Relaxed point defects in GaInN2 (Pna21)

Each is one defect in a periodic cell, named by the atoms that it adds and removes. Nearby atoms may have rearranged, and its site needn't be the most stable one. Unless it was free, the lattice is the bulk crystal's, which may come from another functional.

One N vacancy (Ga16In16N31, charge +3), relaxed in r2SCAN+rVV10:
63
Lattice="-5.7866 -6.7247 5.4326 5.7866 -6.7247 5.4326 -5.7866 6.7247 5.4326" pbc="T T T"
N 0.586 -2.409 2.138
N -2.309 -0.933 2.168
Ga -0.439 -0.878 2.726
N -3.226 -2.621 4.664
N -0.365 -0.729 4.659
N -3.461 -5.77 4.87
N 2.319 -5.773 4.885
N -0.574 -4.316 4.869
N -3.477 0.951 4.873
In -5.273 -2.554 5.038
Ga -5.321 -5.89 5.427
Ga 0.459 -5.861 5.432
Ga -2.434 -4.215 5.422
Ga 3.322 -4.196 5.431
In 0.518 -2.529 5.426
In -2.36 -0.808 5.409
Ga -5.341 0.854 5.427
Ga -2.481 2.526 5.444
In -5.275 4.195 5.413
N -5.387 -6.013 7.368
N 0.361 -6.009 7.36
N -2.533 -4.104 7.372
N 3.243 -4.083 7.377
N -5.406 0.718 7.377
N -2.545 2.622 7.378
N 0.572 -9.152 7.635
N -2.328 -7.672 7.6
N 0.566 -2.423 7.589
N -2.302 -0.914 7.575
Ga 2.481 -9.235 8.126
Ga -0.474 -7.561 8.129
In 2.33 -5.918 8.146
In -0.473 -4.225 8.141
In -6.297 2.58 8.143
Ga -3.345 -9.242 8.156
In -3.407 -5.902 8.167
In -6.474 -4.461 8.227
Ga -0.406 -0.837 8.157
In -3.415 0.838 8.167
Ga -2.941 -2.525 8.272
Ga -6.465 -0.531 8.27
N -3.27 -9.354 10.095
N -0.393 -7.438 10.098
N -9.057 -2.624 10.101
N -3.265 -2.616 10.119
N -6.167 -0.742 10.109
N -0.374 -0.728 10.091
N -0.585 -11.055 10.321
N -3.466 -5.77 10.315
N -6.363 -4.305 10.325
N -0.581 -4.313 10.301
In -2.396 -7.56 10.842
Ga -5.321 -5.895 10.867
Ga -2.435 -4.23 10.881
In -5.268 -2.534 10.885
In -8.199 -0.837 10.889
In -2.353 -0.795 10.887
N -5.42 -5.991 12.8
N -2.505 -4.092 12.811
N -2.362 -7.672 13.008
In -6.349 -4.231 13.536
Ga -3.364 -9.241 13.607
In -3.453 -5.846 13.577

One N vacancy (Ga16In16N31, charge -3), loosely relaxed in r2SCAN+rVV10:
63
Lattice="-5.7866 -6.7247 5.4326 5.7866 -6.7247 5.4326 -5.7866 6.7247 5.4326" pbc="T T T"
N 0.567 -2.419 2.164
Ga -0.471 -0.854 2.721
N -3.313 -2.634 4.645
N -0.38 -0.762 4.664
N -3.465 -5.782 4.885
N 2.29 -5.778 4.864
N -0.6 -4.303 4.904
N -3.492 0.946 4.873
Ga -5.356 -5.883 5.424
Ga -2.487 -4.178 5.449
Ga 3.347 -4.229 5.424
In 0.528 -2.535 5.443
In -2.401 -0.848 5.418
Ga -5.359 0.839 5.428
Ga -2.456 2.496 5.444
In -5.266 4.175 5.431
Ga 0.43 -5.88 5.456
In -5.301 -2.582 5.616
N -5.447 -6.048 7.354
N 0.318 -5.961 7.399
N 3.227 -4.151 7.357
N -2.615 -3.959 7.388
N -5.436 0.821 7.365
N -2.536 2.657 7.383
N 0.548 -9.13 7.537
N 3.438 -7.688 7.594
N -2.35 -7.637 7.609
N 0.619 -2.411 7.603
N -7.958 -1.005 7.605
N -2.2 -0.863 7.565
Ga 2.395 -9.249 8.145
In 2.346 -5.897 8.146
In -3.463 -5.822 8.125
In -6.241 -4.087 8.082
In -0.588 -4.143 8.131
Ga -3.511 -2.271 8.146
In -3.418 0.836 8.123
Ga -3.348 -9.222 8.167
Ga -0.464 -7.577 8.156
Ga -5.945 -0.925 8.157
Ga -0.379 -0.83 8.16
In -6.335 2.557 8.169
N -3.268 -9.357 10.106
N -0.354 -7.484 10.094
N -9.053 -2.642 10.097
N -3.265 -2.625 10.095
N -0.365 -0.758 10.101
N -6.169 -0.727 10.117
N -0.607 -11.091 10.213
N -3.459 -5.794 10.299
N -0.59 -4.312 10.287
N -6.393 -4.387 10.355
In -5.295 -2.575 10.795
In -2.337 -7.568 10.871
Ga -5.33 -5.914 10.874
Ga -2.458 -4.207 10.86
In -8.155 -0.844 10.869
In -2.384 -0.829 10.853
N -5.302 -6.015 12.819
N -2.537 -4.096 12.808
In -6.288 -4.218 13.519
Ga -3.273 -9.271 13.579
In -3.309 -5.943 13.588

One N vacancy (Ga16In16N31, charge +1), loosely relaxed in r2SCAN+rVV10:
63
Lattice="-5.7866 -6.7247 5.4326 5.7866 -6.7247 5.4326 -5.7866 6.7247 5.4326" pbc="T T T"
N 0.579 -2.392 2.147
N -2.3 -0.917 2.158
Ga -0.489 -0.942 2.803
N -3.264 -2.619 4.661
N -0.368 -0.744 4.701
N -3.445 -5.773 4.871
N 2.322 -5.771 4.875
N -0.574 -4.304 4.868
N -3.47 0.952 4.881
Ga -5.313 -5.847 5.239
Ga 0.449 -5.876 5.429
Ga -2.435 -4.189 5.439
Ga 3.341 -4.211 5.442
In -5.262 -2.501 5.43
In -2.386 -0.823 5.444
Ga -5.34 0.849 5.439
Ga -2.437 2.517 5.425
In -5.252 4.179 5.408
In 0.539 -2.552 5.456
N 0.374 -5.982 7.372
N -2.547 -4.109 7.38
N 3.336 -4.12 7.39
N -5.405 0.725 7.385
N -2.521 2.645 7.374
N 0.566 -9.106 7.576
N -2.372 -7.621 7.605
N -5.213 -2.434 7.594
N 0.591 -2.444 7.618
N -2.309 -0.947 7.602
Ga -0.471 -7.539 8.149
In -3.575 -5.87 8.102
In -6.215 -4.3 8.108
Ga -0.435 -0.859 8.148
In -3.405 0.842 8.143
In -6.307 2.52 8.136
Ga -3.335 -9.229 8.16
Ga 2.439 -9.233 8.152
In 2.359 -5.875 8.154
In -0.552 -4.216 8.152
Ga -3.339 -2.514 8.154
Ga -6.239 -0.86 8.153
N -3.259 -9.359 10.102
N -0.376 -7.449 10.09
N -9.04 -2.626 10.099
N -3.26 -2.621 10.098
N -6.161 -0.728 10.094
N -0.369 -0.733 10.121
N -0.568 -11.018 10.307
N -3.482 -5.77 10.289
N -6.356 -4.326 10.291
N -0.577 -4.309 10.316
In -2.378 -7.542 10.833
In -5.269 -2.533 10.833
Ga -5.333 -5.873 10.894
Ga -2.451 -4.206 10.857
In -8.147 -0.839 10.87
In -2.385 -0.826 10.853
N -5.407 -5.99 12.837
N -2.521 -4.081 12.808
N -2.314 -7.68 13.005
In -3.385 -5.898 13.546
In -6.305 -4.168 13.546
Ga -3.3 -9.259 13.589

One N vacancy (Ga16In16N31, charge -1), loosely relaxed in r2SCAN+rVV10:
63
Lattice="-5.7866 -6.7247 5.4326 5.7866 -6.7247 5.4326 -5.7866 6.7247 5.4326" pbc="T T T"
N 0.567 -2.397 2.157
Ga -0.46 -0.816 2.727
N -3.286 -2.644 4.662
N -0.384 -0.734 4.666
N -3.475 -5.787 4.878
N 2.316 -5.767 4.875
N -0.581 -4.315 4.867
N -3.47 0.952 4.873
Ga -5.352 -5.867 5.429
Ga 0.454 -5.865 5.445
Ga -2.455 -4.212 5.423
Ga 3.355 -4.202 5.431
In 0.511 -2.53 5.417
In -2.396 -0.846 5.409
Ga -5.336 0.83 5.422
Ga -2.443 2.516 5.42
In -5.273 4.197 5.427
In -5.291 -2.538 5.514
N 0.398 -5.983 7.384
N -5.433 -5.947 7.381
N -2.511 -4.105 7.376
N 3.322 -4.069 7.378
N -5.413 0.698 7.378
N -2.536 2.63 7.365
N 0.576 -9.136 7.569
N -2.315 -7.676 7.591
N 3.463 -7.673 7.603
N 0.565 -2.426 7.585
N -2.354 -0.985 7.587
Ga -0.434 -7.571 8.147
In -3.425 -5.905 8.14
In 2.417 -5.865 8.142
In -6.185 -4.005 8.092
In -3.403 0.832 8.148
In -6.312 2.535 8.139
Ga -3.343 -9.243 8.152
Ga 2.433 -9.241 8.158
In -0.508 -4.21 8.16
Ga -3.309 -2.563 8.209
Ga -0.458 -0.859 8.154
Ga -6.293 -0.812 8.188
N -3.278 -9.359 10.094
N -0.372 -7.456 10.08
N -9.065 -2.633 10.087
N -3.249 -2.631 10.133
N -6.159 -0.729 10.106
N -0.376 -0.733 10.093
N -0.587 -11.051 10.259
N -3.474 -5.781 10.305
N -6.363 -4.307 10.283
N -0.574 -4.317 10.322
In -2.366 -7.563 10.837
Ga -5.35 -5.877 10.851
Ga -2.443 -4.229 10.887
In -5.268 -2.54 10.854
In -8.172 -0.842 10.865
In -2.373 -0.818 10.877
N -5.437 -6.014 12.796
N -2.528 -4.106 12.824
N -2.339 -7.675 13.011
Ga -3.346 -9.252 13.58
In -3.445 -5.892 13.582
In -6.31 -4.189 13.555

One N vacancy (Ga16In16N31, charge +2, atomic moments summing to 0.6 μB), loosely relaxed in r2SCAN+rVV10:
63
Lattice="-5.7866 -6.7247 5.4326 5.7866 -6.7247 5.4326 -5.7866 6.7247 5.4326" pbc="T T T"
N 0.58 -2.403 2.144
Ga -0.45 -0.849 2.726
N -3.272 -2.631 4.688
N -0.373 -0.731 4.662
N -3.466 -5.782 4.869
N 2.317 -5.779 4.877
N -0.576 -4.319 4.867
N -3.473 0.952 4.872
Ga -5.332 -5.895 5.431
Ga 0.456 -5.87 5.437
Ga -2.44 -4.221 5.418
Ga 3.321 -4.204 5.432
In -5.282 -2.557 5.359
In 0.515 -2.53 5.418
In -2.371 -0.818 5.402
Ga -5.338 0.846 5.425
Ga -2.454 2.522 5.422
In -5.273 4.194 5.418
N -5.404 -5.99 7.375
N 0.383 -6.011 7.377
N -2.512 -4.122 7.37
N 3.256 -4.078 7.375
N -5.41 0.718 7.377
N -2.524 2.626 7.368
N 0.575 -9.147 7.594
N -2.311 -7.675 7.602
N 3.469 -7.675 7.603
N 0.559 -2.421 7.583
N -2.32 -0.929 7.571
Ga -3.341 -9.244 8.147
In 2.38 -5.898 8.145
In -6.342 -4.234 8.119
In -0.476 -4.225 8.145
Ga -0.425 -0.838 8.15
In -6.306 2.568 8.138
Ga 2.441 -9.236 8.158
Ga -0.444 -7.583 8.156
In -3.415 -5.913 8.156
Ga -3.046 -2.541 8.23
Ga -6.412 -0.631 8.226
In -3.41 0.845 8.154
N -3.274 -9.36 10.088
N -0.375 -7.469 10.118
N -9.06 -2.625 10.097
N -3.267 -2.625 10.104
N -6.164 -0.744 10.097
N -0.382 -0.734 10.089
N -0.585 -11.051 10.321
N -3.47 -5.774 10.31
N -6.358 -4.296 10.27
N -0.581 -4.316 10.307
In -2.395 -7.563 10.833
Ga -5.339 -5.878 10.849
Ga -2.441 -4.228 10.881
In -5.271 -2.539 10.877
In -8.186 -0.841 10.882
In -2.365 -0.812 10.883
N -5.436 -5.982 12.795
N -2.519 -4.089 12.819
N -2.369 -7.67 13.004
Ga -3.368 -9.244 13.597
In -3.456 -5.859 13.572
In -6.324 -4.193 13.572

One N vacancy (Ga16In16N31, charge -2, atomic moments summing to 0.6 μB), loosely relaxed in r2SCAN+rVV10:
63
Lattice="-5.7866 -6.7247 5.4326 5.7866 -6.7247 5.4326 -5.7866 6.7247 5.4326" pbc="T T T"
N 0.568 -2.422 2.164
Ga -0.466 -0.851 2.721
N -3.322 -2.631 4.662
N -0.384 -0.747 4.661
N -3.472 -5.778 4.88
N 2.284 -5.782 4.869
N -0.603 -4.299 4.908
N -3.475 0.951 4.87
Ga -5.356 -5.894 5.417
Ga 3.334 -4.229 5.417
In 0.524 -2.527 5.434
In -2.4 -0.846 5.414
Ga -5.344 0.836 5.428
Ga -2.439 2.512 5.412
In -5.268 4.172 5.431
Ga 0.427 -5.872 5.465
Ga -2.489 -4.18 5.454
In -5.323 -2.613 5.578
N -5.432 -6.032 7.358
N 0.329 -5.962 7.409
N 3.234 -4.132 7.357
N -2.612 -3.977 7.401
N -5.412 0.786 7.373
N -2.519 2.66 7.355
N 0.557 -9.134 7.557
N 3.444 -7.685 7.6
N -2.338 -7.643 7.61
N 0.6 -2.408 7.595
N -7.978 -0.998 7.611
N -2.248 -0.882 7.569
In -6.251 -4.095 8.024
In 2.354 -5.893 8.145
In -3.443 -5.844 8.134
In -0.581 -4.148 8.139
In -3.401 0.856 8.13
Ga 2.407 -9.251 8.157
Ga -3.341 -9.226 8.156
Ga -0.455 -7.577 8.165
Ga -3.477 -2.32 8.185
Ga -6.002 -0.904 8.189
Ga -0.405 -0.831 8.151
In -6.324 2.539 8.171
N -3.269 -9.356 10.098
N -0.343 -7.49 10.105
N -9.059 -2.632 10.092
N -3.255 -2.629 10.125
N -0.371 -0.764 10.095
N -6.176 -0.723 10.14
N -0.625 -11.117 10.208
N -3.451 -5.795 10.305
N -6.364 -4.339 10.271
N -0.583 -4.322 10.296
Ga -5.329 -5.892 10.846
In -5.278 -2.547 10.829
In -2.335 -7.572 10.872
Ga -2.447 -4.215 10.875
In -8.167 -0.837 10.872
In -2.379 -0.823 10.863
N -5.335 -6.011 12.795
N -2.529 -4.102 12.821
In -6.289 -4.216 13.527
Ga -3.298 -9.259 13.578
In -3.339 -5.938 13.583

One Ga vacancy (Ga15In16N32, charge -3), relaxed in r2SCAN+rVV10:
63
Lattice="-5.7866 -6.7247 5.4326 5.7866 -6.7247 5.4326 -5.7866 6.7247 5.4326" pbc="T T T"
N 0.566 -2.434 2.168
Ga -0.44 -0.833 2.74
N -3.258 -2.631 4.65
N -0.415 -0.741 4.702
N -3.277 -5.769 4.861
N 2.307 -5.756 4.888
N -0.524 -4.283 4.872
N -3.475 0.965 4.859
Ga 0.444 -5.879 5.432
Ga -2.416 -4.219 5.421
Ga 3.329 -4.154 5.419
In -5.269 -2.598 5.42
In 0.511 -2.509 5.432
In -2.41 -0.829 5.418
Ga -5.338 0.851 5.442
Ga -2.436 2.525 5.433
In -5.27 4.267 5.427
N 0.359 -5.998 7.383
N -2.492 -4.064 7.381
N 3.237 -4.087 7.378
N -5.417 0.726 7.388
N -2.529 2.623 7.374
N -5.44 -6.023 7.494
N 0.572 -9.16 7.583
N -2.302 -7.689 7.592
N 3.457 -7.678 7.598
N -5.204 -2.415 7.594
N 0.588 -2.431 7.571
N -2.35 -0.933 7.562
In -3.46 -5.889 8.03
Ga 2.44 -9.248 8.137
In 2.374 -5.893 8.124
In -6.294 -4.241 8.056
Ga -0.459 -0.863 8.15
In -6.33 2.523 8.142
Ga -3.344 -9.241 8.152
Ga -0.443 -7.594 8.163
In -0.514 -4.186 8.175
Ga -3.338 -2.506 8.173
Ga -6.24 -0.862 8.155
In -3.416 0.838 8.163
N -0.406 -0.835 10.007
N -3.315 -9.297 10.091
N -0.343 -7.45 10.104
N -9.043 -2.63 10.099
N -3.259 -2.607 10.114
N -6.125 -0.753 10.096
N -0.688 -10.894 10.281
N -3.454 -5.766 10.265
N -6.371 -4.299 10.283
N -0.561 -4.313 10.332
In -2.361 -7.531 10.838
Ga -5.333 -5.868 10.824
Ga -2.447 -4.204 10.858
In -5.255 -2.55 10.856
In -8.162 -0.814 10.851
In -2.27 -0.766 10.857
N -5.419 -6.006 12.767
N -2.536 -4.108 12.802
N -2.321 -7.67 13.005
Ga -3.337 -9.234 13.588
In -6.305 -4.245 13.646
In -3.467 -5.899 13.663

One Ga vacancy (Ga15In16N32, charge -2, atomic moments summing to 0.7 μB), loosely relaxed in r2SCAN+rVV10:
63
Lattice="-5.7866 -6.7247 5.4326 5.7866 -6.7247 5.4326 -5.7866 6.7247 5.4326" pbc="T T T"
N 0.572 -2.424 2.171
Ga -0.441 -0.825 2.739
N -3.256 -2.635 4.656
N -0.399 -0.745 4.702
N -3.299 -5.768 4.861
N 2.302 -5.768 4.886
N -0.519 -4.281 4.876
N -3.471 0.96 4.871
Ga 0.437 -5.881 5.435
Ga -2.414 -4.227 5.423
Ga 3.294 -4.183 5.442
In -5.248 -2.593 5.432
In 0.522 -2.512 5.436
In -2.397 -0.832 5.416
Ga -5.332 0.851 5.447
Ga -2.439 2.526 5.434
In -5.251 4.261 5.442
N 0.363 -5.998 7.386
N -2.493 -4.07 7.38
N 3.237 -4.09 7.386
N -5.418 0.73 7.389
N -2.532 2.624 7.376
N -5.457 -6.014 7.467
N 0.573 -9.154 7.586
N -2.303 -7.684 7.595
N 3.455 -7.678 7.608
N -5.204 -2.42 7.593
N 0.583 -2.422 7.587
N -2.344 -0.933 7.566
In -3.474 -5.889 8.021
Ga 2.442 -9.25 8.143
In 2.37 -5.893 8.142
In -6.297 -4.239 8.087
Ga -0.455 -0.845 8.11
In -6.323 2.53 8.147
Ga -3.337 -9.236 8.153
Ga -0.446 -7.588 8.163
In -0.517 -4.19 8.165
Ga -3.333 -2.512 8.164
Ga -6.237 -0.861 8.152
In -3.419 0.837 8.157
N -0.459 -0.852 9.999
N -3.286 -9.312 10.097
N -0.344 -7.464 10.11
N -9.043 -2.625 10.101
N -3.255 -2.613 10.109
N -6.123 -0.752 10.093
N -0.717 -10.876 10.23
N -3.449 -5.764 10.259
N -6.368 -4.302 10.302
N -0.553 -4.299 10.326
In -2.363 -7.526 10.843
Ga -5.324 -5.872 10.822
Ga -2.443 -4.207 10.86
In -5.256 -2.545 10.853
In -8.155 -0.805 10.853
In -2.332 -0.787 10.88
N -5.402 -6.002 12.77
N -2.528 -4.1 12.801
N -2.316 -7.674 13.004
Ga -3.335 -9.23 13.591
In -6.301 -4.235 13.575
In -3.436 -5.894 13.657

One In vacancy (Ga16In15N32, charge -3), loosely relaxed in r2SCAN+rVV10:
63
Lattice="-5.7866 -6.7247 5.4326 5.7866 -6.7247 5.4326 -5.7866 6.7247 5.4326" pbc="T T T"
N 0.565 -2.415 2.174
Ga -0.463 -0.832 2.745
N -3.184 -2.66 4.584
N -0.415 -0.719 4.689
N 2.28 -5.808 4.843
N -3.477 -5.794 4.852
N -0.576 -4.312 4.908
N -3.461 0.962 4.902
Ga -5.35 -5.865 5.42
Ga 0.435 -5.879 5.448
Ga -2.51 -4.181 5.417
Ga 3.324 -4.24 5.415
In 0.494 -2.509 5.423
In -2.492 -0.912 5.414
Ga -5.354 0.813 5.42
Ga -2.396 2.509 5.434
In -5.264 4.182 5.439
N -5.39 -6.019 7.376
N 0.391 -5.976 7.382
N -2.522 -4.107 7.381
N 3.227 -4.103 7.37
N -5.419 0.765 7.382
N -2.475 2.646 7.386
N 0.585 -9.121 7.475
N -2.324 -7.675 7.592
N 3.47 -7.657 7.57
N 0.574 -2.398 7.591
N -2.313 -0.945 7.588
In -6.272 -4.137 7.943
N -5.196 -2.383 7.88
In -0.522 -4.195 8.137
Ga -3.349 -2.516 8.148
Ga -6.219 -0.84 8.148
Ga -0.45 -0.819 8.148
In -3.402 0.845 8.11
Ga -3.339 -9.245 8.153
Ga 2.424 -9.244 8.156
Ga -0.417 -7.579 8.173
In -3.409 -5.899 8.179
In 2.38 -5.894 8.172
In -6.331 2.535 8.182
N -0.365 -7.398 10.046
N -3.3 -9.372 10.095
N -9.049 -2.64 10.104
N -3.203 -2.64 10.112
N -0.354 -0.764 10.093
N -6.208 -0.689 10.115
N -6.367 -4.336 10.208
N -3.463 -5.817 10.343
N -0.56 -4.295 10.301
N -0.652 -11.131 10.358
In -5.273 -2.541 10.707
In -2.253 -7.639 10.842
In -2.362 -0.823 10.846
Ga -5.363 -5.862 10.869
Ga -2.429 -4.232 10.87
In -8.176 -0.825 10.872
N -5.436 -5.944 12.826
N -2.514 -4.108 12.8
N -2.318 -7.679 13.019
In -3.42 -5.9 13.546
Ga -3.337 -9.242 13.588
In -6.251 -4.096 13.721

One In vacancy (Ga16In15N32, charge -2, atomic moments summing to 0.7 μB), loosely relaxed in r2SCAN+rVV10:
63
Lattice="-5.7866 -6.7247 5.4326 5.7866 -6.7247 5.4326 -5.7866 6.7247 5.4326" pbc="T T T"
N 0.568 -2.419 2.167
Ga -0.455 -0.838 2.732
N -3.183 -2.627 4.581
N -0.401 -0.733 4.679
N -3.488 -5.792 4.858
N 2.265 -5.798 4.858
N -0.608 -4.288 4.901
N -3.449 0.964 4.89
Ga -5.362 -5.862 5.42
Ga 0.416 -5.867 5.448
Ga -2.527 -4.197 5.436
Ga 3.334 -4.241 5.415
In 0.508 -2.514 5.434
In -2.445 -0.866 5.43
Ga -5.313 0.834 5.442
Ga -2.391 2.514 5.434
In -5.264 4.177 5.432
N -5.396 -6.018 7.374
N 0.38 -5.972 7.387
N -2.53 -4.101 7.385
N 3.233 -4.1 7.367
N -5.412 0.756 7.387
N -2.483 2.641 7.38
N 0.577 -9.133 7.472
N -2.322 -7.674 7.605
N 3.468 -7.66 7.581
N 0.575 -2.402 7.598
N -2.311 -0.944 7.591
N -5.198 -2.383 7.874
In -6.274 -4.142 7.964
Ga 2.411 -9.237 8.12
Ga -0.417 -7.591 8.125
In -0.53 -4.187 8.139
In -3.397 0.846 8.129
Ga -3.339 -9.251 8.151
In -3.418 -5.896 8.172
In 2.38 -5.885 8.158
Ga -3.35 -2.509 8.153
Ga -6.222 -0.841 8.157
Ga -0.449 -0.824 8.154
In -6.32 2.532 8.171
N -0.364 -7.369 10.023
N -3.294 -9.377 10.092
N -9.048 -2.639 10.106
N -3.199 -2.642 10.117
N -0.363 -0.768 10.099
N -6.215 -0.684 10.122
N -6.356 -4.345 10.218
N -0.643 -11.114 10.339
N -3.441 -5.833 10.34
N -0.565 -4.323 10.303
In -5.273 -2.539 10.694
In -2.369 -0.818 10.85
In -2.274 -7.655 10.859
Ga -5.351 -5.874 10.868
Ga -2.435 -4.234 10.879
In -8.184 -0.825 10.875
N -5.429 -5.96 12.818
N -2.516 -4.108 12.815
N -2.315 -7.679 13.022
Ga -3.335 -9.245 13.59
In -3.423 -5.907 13.554
In -6.265 -4.127 13.696

One interstitial N atom (Ga16In16N33, charge +1, atomic moments summing to 1.5 μB), loosely relaxed in r2SCAN+rVV10:
65
Lattice="-5.7866 -6.7247 5.4326 5.7866 -6.7247 5.4326 -5.7866 6.7247 5.4326" pbc="T T T"
N 0.586 -2.403 2.173
N -2.32 -0.957 2.196
Ga -0.446 -0.854 2.732
N -3.228 -2.652 4.706
N -0.388 -0.728 4.659
N 2.33 -5.775 4.903
N -0.455 -4.255 4.903
N -3.462 0.953 4.893
N -2.952 -5.797 5.287
In -2.375 -0.805 5.444
Ga -5.66 -5.896 5.481
Ga 0.475 -5.872 5.468
Ga 3.287 -4.186 5.479
In -5.232 -2.561 5.462
In 0.568 -2.454 5.473
Ga -5.311 0.845 5.488
Ga -2.449 2.497 5.457
In -5.262 4.218 5.456
Ga -2.212 -4.001 5.589
N -5.415 -5.984 7.383
N 0.382 -5.997 7.405
N 3.253 -4.092 7.417
N -5.398 0.738 7.424
N -2.519 2.64 7.395
N -2.451 -4.047 7.485
N 0.603 -9.159 7.63
N -5.195 -2.421 7.612
N 0.591 -2.383 7.635
N -8.065 -0.969 7.572
N -2.334 -0.94 7.599
N -2.279 -7.697 7.698
In -3.386 -5.88 8.116
Ga -3.349 -9.257 8.193
Ga 2.471 -9.266 8.193
Ga -0.389 -7.578 8.21
In 2.384 -5.897 8.17
In -6.314 -4.174 8.155
In -0.445 -4.19 8.21
Ga -3.337 -2.491 8.195
Ga -6.208 -0.846 8.172
Ga -0.475 -0.84 8.167
In -3.398 0.842 8.176
In -6.282 2.536 8.171
N -9.751 0.941 9.91
N -3.267 -9.344 10.121
N -0.298 -7.47 10.138
N -3.258 -2.654 10.119
N -9.052 -2.629 10.122
N -6.067 -0.757 10.116
N -0.479 -0.78 10.114
N -0.654 -10.985 10.327
N -3.455 -5.785 10.333
N -6.373 -4.294 10.305
N -0.529 -4.314 10.351
In -2.307 -7.582 10.806
Ga -5.373 -5.872 10.827
Ga -2.397 -4.203 10.855
In -5.214 -2.583 10.898
In -2.455 -0.863 10.908
In -7.952 -1.069 11.002
N -5.489 -5.993 12.765
N -2.481 -4.085 12.811
In -3.428 -5.927 13.23
Ga -3.326 -9.222 13.612
In -6.31 -4.196 13.599

One interstitial N atom (Ga16In16N33, charge +3), loosely relaxed in r2SCAN+rVV10:
65
Lattice="-5.7866 -6.7247 5.4326 5.7866 -6.7247 5.4326 -5.7866 6.7247 5.4326" pbc="T T T"
N 0.572 -2.382 2.187
Ga -0.472 -0.83 2.741
N 2.47 -5.817 4.736
N -3.221 -2.652 4.665
N -0.389 -0.779 4.677
N -3.448 -5.772 4.9
N -3.485 0.948 4.867
Ga 0.688 -6.225 5.031
Ga -5.347 -5.857 5.447
Ga 3.349 -4.214 5.415
In -5.26 -2.527 5.383
In -2.379 -0.844 5.429
Ga -5.341 0.835 5.406
Ga -2.437 2.531 5.398
In -5.173 4.296 5.444
In 0.555 -2.484 5.504
N -0.444 -4.656 5.609
Ga -2.571 -4.2 5.567
N -0.23 -5.068 6.879
N 0.462 -6.178 7.041
N 3.198 -4.099 7.349
N -2.519 2.682 7.331
N -5.448 -6.001 7.376
N -5.409 0.701 7.391
N -2.695 -4.025 7.465
N -5.298 -2.407 7.516
N 0.575 -9.132 7.579
N 3.445 -7.676 7.589
N -2.328 -7.64 7.588
N 0.543 -2.325 7.634
N -2.332 -0.963 7.581
In -6.317 2.559 7.718
In -3.348 0.86 8.012
In -6.339 -4.193 8.095
Ga -6.326 -0.889 8.056
Ga -3.342 -9.233 8.155
Ga 2.435 -9.237 8.165
Ga -0.499 -7.666 8.167
In -3.468 -5.887 8.161
In 2.442 -5.886 8.169
Ga -3.496 -2.428 8.163
Ga -0.467 -0.744 8.152
In -0.842 -3.716 8.451
N -6.204 -0.896 9.98
N -3.298 -9.385 10.087
N -0.384 -7.44 10.063
N -9.024 -2.616 10.073
N -3.284 -2.62 10.099
N -0.346 -0.71 10.089
N -0.571 -11.019 10.302
N -3.499 -5.796 10.308
N -6.382 -4.367 10.251
N -0.599 -4.254 10.493
In -2.401 -7.561 10.829
Ga -5.364 -5.9 10.865
Ga -2.557 -4.227 10.899
In -5.293 -2.631 10.856
In -2.314 -0.872 10.861
In -8.144 -0.826 10.857
N -5.434 -5.935 12.802
N -2.59 -4.106 12.842
N -2.387 -7.662 12.973
Ga -3.368 -9.229 13.577
In -3.453 -5.907 13.6
In -6.328 -4.177 13.58

One interstitial N atom (Ga16In16N33, charge -1), loosely relaxed in r2SCAN+rVV10:
65
Lattice="-5.7866 -6.7247 5.4326 5.7866 -6.7247 5.4326 -5.7866 6.7247 5.4326" pbc="T T T"
N 0.593 -2.398 2.133
Ga -0.416 -0.845 2.701
N -3.177 -2.627 4.549
N -0.34 -0.719 4.64
N 2.323 -5.788 4.831
N -3.461 -5.729 4.876
N -0.523 -4.259 4.852
N -3.476 0.922 4.886
In -5.206 -2.556 5.272
Ga -5.328 -5.829 5.418
Ga -2.391 -4.184 5.408
Ga 3.338 -4.215 5.394
In 0.537 -2.498 5.443
In -2.35 -0.846 5.413
Ga -5.342 0.786 5.449
In -5.241 4.191 5.411
Ga 0.467 -5.824 5.452
Ga -2.47 2.497 5.467
N -4.64 -2.231 7.219
N -2.34 -4.152 7.349
N 3.179 -4.131 7.336
N 0.593 -9.127 7.44
N -5.39 -5.978 7.36
N 0.413 -6.005 7.376
N -5.46 0.722 7.393
N -2.579 2.607 7.4
N 3.511 -7.651 7.545
N -2.342 -7.672 7.612
N 0.612 -2.403 7.6
N -2.129 -0.882 7.559
Ga 2.463 -9.223 8.051
Ga -0.442 -7.584 8.073
In -3.391 -5.838 8.122
Ga -3.032 -2.514 8.09
In -3.435 0.742 8.102
In -6.276 2.56 8.131
Ga -3.347 -9.244 8.167
In 2.369 -5.937 8.153
In -6.453 -4.342 8.21
In -0.398 -4.217 8.169
N -5.661 -2.447 8.232
Ga -0.327 -0.797 8.163
Ga -6.414 -0.729 8.258
N -0.377 -7.469 10.023
N -3.148 -2.611 10.031
N -3.263 -9.343 10.102
N -9.021 -2.635 10.081
N -0.308 -0.716 10.103
N -0.591 -11.032 10.23
N -6.257 -0.585 10.19
N -3.451 -5.748 10.277
N -0.525 -4.331 10.32
N -6.406 -4.374 10.392
In -5.265 -2.497 10.56
In -2.357 -7.54 10.822
Ga -2.406 -4.196 10.838
In -2.329 -0.807 10.822
Ga -5.312 -5.879 10.876
In -8.215 -0.811 10.901
N -5.353 -5.949 12.81
N -2.471 -4.07 12.767
N -2.418 -7.606 12.982
In -6.317 -4.163 13.462
Ga -3.309 -9.231 13.564
In -3.399 -5.809 13.579
